Relaxed crystal structures

NbMoC2 (R-3m), relaxed in PBE:
{"group": "R-3m", "cell": {"a": 3.134, "c": 15.266}, "sites": [["Nb", "3a", 0, 0, 0], ["Mo", "3b", 0, 0, 0.5], ["C", "6c", 0, 0, 0.2487]]}

NbVC2 (R-3m), relaxed in PBE:
{"group": "R-3m", "cell": {"a": 3.074, "c": 14.898}, "sites": [["Nb", "3a", 0, 0, 0], ["V", "3b", 0, 0, 0.5], ["C", "6c", 0, 0, 0.2449]]}

NbMoBC (Cmcm), relaxed in PBE:
{"group": "Cmcm", "cell": {"a": 3.162, "b": 17.605, "c": 3.129}, "sites": [["Mo", "4c", 0, 0.0694, 0.25], ["Nb", "4c", 0, 0.3138, 0.25], ["B", "4c", 0, 0.471, 0.25], ["C", "4c", 0, 0.1893, 0.25]]}

NbMoC2 (P63/mmc), relaxed in PBE:
{"group": "P6_3/mmc", "cell": {"a": 3.087, "c": 10.444}, "sites": [["Nb", "2a", 0, 0, 0], ["Mo", "2d", "1/3", "2/3", 0.75], ["C", "4f", "1/3", "2/3", 0.1268]]}

Nb2C (P-31m), relaxed in PBE:
{"group": "P-31m", "cell": {"a": 5.433, "c": 4.964}, "sites": [["Nb", "6k", 0.3368, 0, 0.2503], ["C", "1a", 0, 0, 0], ["C", "2d", "1/3", "2/3", 0.5]]}

NbC2 (P6/mmm), relaxed in PBE:
{"group": "P6/mmm", "cell": {"a": 2.544, "c": 9.83}, "sites": [["Nb", "1a", 0, 0, 0], ["C", "2d", "1/3", "2/3", 0.5]]}

VC2 (P6/mmm), no spin, relaxed in PBE:
{"group": "P6/mmm", "cell": {"a": 2.55, "c": 4.402}, "sites": [["V", "1a", 0, 0, 0], ["C", "2d", "1/3", "2/3", 0.5]]}

NbWC2 (P-6m2), relaxed in PBE:
{"group": "P-6m2", "cell": {"a": 2.982, "c": 5.731}, "sites": [["Nb", "1a", 0, 0, 0], ["W", "1b", 0, 0, 0.5], ["C", "2h", "1/3", "2/3", 0.2608]]}

NbMnC2 (P-6m2), relaxed in PBE:
{"group": "P-6m2", "cell": {"a": 2.864, "c": 5.513}, "sites": [["Nb", "1a", 0, 0, 0], ["Mn", "1b", 0, 0, 0.5], ["C", "2h", "1/3", "2/3", 0.2834]]}

TiNb3WC5 (R3m), relaxed in PBE:
{"group": "R3m", "cell": {"a": 3.136, "c": 38.358}, "sites": [["W", "3a", 0, 0, 0], ["Ti", "3a", 0, 0, 0.3981], ["Nb", "3a", 0, 0, 0.7978], ["Nb", "3a", 0, 0, 0.1988], ["Nb", "3a", 0, 0, 0.6002], ["C", "3a", 0, 0, 0.6989], ["C", "3a", 0, 0, 0.097], ["C", "3a", 0, 0, 0.4983], ["C", "3a", 0, 0, 0.8998], ["C", "3a", 0, 0, 0.3013]]}

WC (Fm-3m), no spin, relaxed in PBE:
{"group": "Fm-3m", "cell": {"a": 4.38}, "sites": [["W", "4a", 0, 0, 0], ["C", "4b", 0.5, 0.5, 0.5]]}

Nb4MoC5 (I4/m), relaxed in PBE:
{"group": "I4/m", "cell": {"a": 7.054, "c": 4.46}, "sites": [["Mo", "2a", 0, 0, 0], ["Nb", "8h", 0.1998, 0.3976, 0], ["C", "2b", 0, 0, 0.5], ["C", "8h", 0.2997, 0.101, 0]]}
